Relaxed structures: P4/mmm MnGa(110) on R-3m Pt2Te3(0001)

1 cell of MnGa(110) on 2 of Pt2Te3(0001), with [1-10] along [1-210]; the film is strained by +2.6% and −4.5% in the plane and +1.1% along its normal. The learned potential PET-MAD placed the film on the substrate, for up to three pairs of terminations. DFT then relaxed up to 6 Å on each side of the interface, with the rest of the substrate held and the rest of the film rigid, and the same atoms of each slab alone.

The interface (12 Ga, 12 Mn, 8 Pt and 12 Te atoms), relaxed in r2SCAN+rVV10:
44
Lattice="4.0137 0 0 0 6.9519 0 0 0 40.32" pbc="T T F"
Te 4.003 2.313 6.605
Te 1.996 5.789 6.605
Pt 1.997 1.153 8
Pt 4.004 4.629 8
Te 1.996 3.472 9.375
Te 4.003 6.948 9.375
Te 0 2.317 12.072
Te 2.007 5.793 12.072
Pt 2.007 1.159 13.277
Pt 0 4.635 13.277
Pt 0 0 14.745
Pt 2.007 3.476 14.745
Te 0 2.317 15.95
Te 2.007 5.793 15.95
Te 2.008 1.206 18.547
Te 0.001 4.629 18.511
Pt 0.001 0.03 19.888
Pt 2.008 3.508 19.91
Te 2.008 5.821 21.238
Te 0.002 2.313 21.424
Mn 2.009 2.402 23.759
Ga 0.004 0.645 23.889
Ga 0.003 4.18 23.87
Mn 2.01 5.89 23.857
Ga 2.012 0.68 25.832
Ga 2.012 4.142 25.814
Mn 0.005 2.41 25.852
Mn 0.005 5.892 25.862
Ga 0.004 0.675 27.811
Mn 2.01 2.419 27.821
Ga 0.004 4.154 27.807
Mn 2.011 5.889 27.824
Ga 2.011 0.679 29.791
Mn 0.004 2.417 29.791
Ga 2.011 4.155 29.791
Mn 0.004 5.893 29.791
Ga 0.004 0.679 31.768
Mn 2.011 2.417 31.768
Ga 0.004 4.155 31.768
Mn 2.011 5.893 31.768
Ga 2.011 0.679 33.744
Mn 0.004 2.417 33.744
Ga 2.011 4.155 33.744
Mn 0.004 5.893 33.744

The slab of R-3m Pt2Te3(0001) alone (8 Pt and 12 Te atoms), relaxed in r2SCAN+rVV10:
20
Lattice="4.0137 0 0 0 6.9519 0 0 0 28" pbc="T T F"
Te 4.003 2.313 6.591
Te 1.996 5.789 6.591
Pt 1.997 1.153 7.986
Pt 4.004 4.629 7.986
Te 1.996 3.472 9.361
Te 4.003 6.948 9.361
Te 0 2.317 12.059
Te 2.007 5.793 12.059
Pt 2.007 1.159 13.264
Pt 0 4.635 13.264
Pt 0 0 14.731
Pt 2.007 3.476 14.731
Te 0 2.317 15.936
Te 2.007 5.793 15.936
Te 2.005 1.125 18.637
Te 4.012 4.601 18.637
Pt 2.005 3.447 20.002
Pt 4.012 6.923 20.002
Te 4.012 2.281 21.385
Te 2.005 5.757 21.385

The strained slab of P4/mmm MnGa(110) alone (12 Ga and 12 Mn atoms), relaxed in r2SCAN+rVV10:
24
Lattice="4.0137 0 0 0 6.9519 0 0 0 23.04" pbc="T T F"
Ga 0.004 0.678 6.526
Mn 2.011 2.416 6.496
Ga 0.004 4.154 6.526
Mn 2.011 5.892 6.496
Ga 2.011 0.678 8.539
Ga 2.011 4.154 8.539
Mn 0.004 2.416 8.57
Mn 0.004 5.892 8.57
Ga 0.004 0.678 10.539
Ga 0.004 4.154 10.539
Mn 2.011 2.416 10.553
Mn 2.011 5.892 10.553
Ga 2.011 0.678 12.508
Mn 0.004 2.416 12.508
Ga 2.011 4.154 12.508
Mn 0.004 5.892 12.508
Ga 0.004 0.678 14.485
Mn 2.011 2.416 14.485
Ga 0.004 4.154 14.485
Mn 2.011 5.892 14.485
Ga 2.011 0.678 16.462
Mn 0.004 2.416 16.462
Ga 2.011 4.154 16.462
Mn 0.004 5.892 16.462
